Relaxed structures: P63/mmc Cd(0001) on Pm-3m SrTl(111)

4 cells of Cd(0001) on 1 of SrTl(111), with [1-210] along [10-1]; the film is strained by −4.3% and −4.3% in the plane and +7.8% along its normal. The learned potential PET-MAD placed the film on the substrate, for up to three pairs of terminations. DFT then relaxed up to 6 Å on each side of the interface, with the rest of the substrate held and the rest of the film rigid, and the same atoms of each slab alone.

The interface (Cd20Sr5Tl5), relaxed in r2SCAN+rVV10:
30
Lattice="5.7036 0 0 -2.8518 4.9394 0 0 0 38.4" pbc="T T F"
Sr 2.85 1.654 6.971
Tl 0.002 0.01 8.063
Sr 0 3.296 9.27
Tl 2.852 1.648 10.409
Sr 5.702 0 11.592
Tl -0.004 3.291 12.85
Sr 2.844 1.645 13.8
Tl 5.653 0.02 15.083
Sr -0.026 3.295 16.44
Tl 2.827 1.645 17.064
Cd 2.857 4.922 18.323
Cd 1.386 2.433 19.67
Cd -1.429 2.502 19.695
Cd 0.044 4.908 19.696
Cd 2.839 1.642 22.172
Cd -1.438 4.111 22.618
Cd 1.417 4.114 22.63
Cd -0.012 1.638 22.66
Cd -1.412 2.451 25.569
Cd 1.439 2.451 25.569
Cd -2.838 4.92 25.569
Cd 0.014 4.92 25.569
Cd 0.019 1.626 28.555
Cd 2.87 1.626 28.555
Cd -1.407 4.096 28.555
Cd 1.444 4.096 28.555
Cd -1.411 2.451 31.543
Cd 1.441 2.451 31.543
Cd -2.837 4.921 31.543
Cd 0.015 4.921 31.543

The strained slab of P63/mmc Cd(0001) alone (Cd20), relaxed in r2SCAN+rVV10:
20
Lattice="5.7036 0 0 -2.8518 4.9394 0 0 0 25.6" pbc="T T F"
Cd -0.008 4.935 6.799
Cd 1.42 2.468 6.893
Cd 2.843 4.932 6.89
Cd 4.27 2.465 6.978
Cd -0.027 1.65 9.739
Cd 2.824 1.649 9.824
Cd -1.453 4.122 9.827
Cd 1.399 4.12 9.967
Cd 1.422 2.459 12.852
Cd 4.274 2.459 12.852
Cd -0.004 4.929 12.852
Cd 2.848 4.929 12.852
Cd 0.001 1.634 15.838
Cd 2.853 1.634 15.838
Cd -1.425 4.104 15.838
Cd 1.427 4.104 15.838
Cd 1.424 2.46 18.826
Cd 4.276 2.46 18.826
Cd -0.002 4.929 18.826
Cd 2.85 4.929 18.826

The interface (Cd20Sr5Tl5), relaxed in r2SCAN+rVV10:
30
Lattice="5.7036 0 0 -2.8518 4.9394 0 0 0 38.4" pbc="T T F"
Tl 0.01 0.013 6.974
Sr 0.007 3.298 7.778
Tl 2.859 1.649 8.732
Sr 0.001 0.002 10.285
Tl 0.002 3.298 11.438
Sr 2.843 1.661 12.66
Tl 5.66 0.037 13.612
Sr 0.017 3.299 14.984
Tl 2.925 1.623 16.176
Sr -2.799 4.929 16.95
Cd -1.351 2.47 18.891
Cd 0.058 4.913 18.899
Cd 1.488 2.459 19.189
Cd 0.009 0.02 20.163
Cd 3.4 1.366 21.79
Cd -0.77 3.774 21.945
Cd 0.6 1.347 22.802
Cd 2.016 3.8 22.808
Cd -1.001 2.26 25.492
Cd 1.851 2.26 25.492
Cd -2.427 4.73 25.492
Cd 0.425 4.73 25.492
Cd 0.43 1.435 28.479
Cd 3.282 1.435 28.479
Cd -0.996 3.905 28.479
Cd 1.856 3.905 28.479
Cd -0.999 2.261 31.466
Cd 1.853 2.261 31.466
Cd -2.425 4.73 31.466
Cd 0.427 4.73 31.466
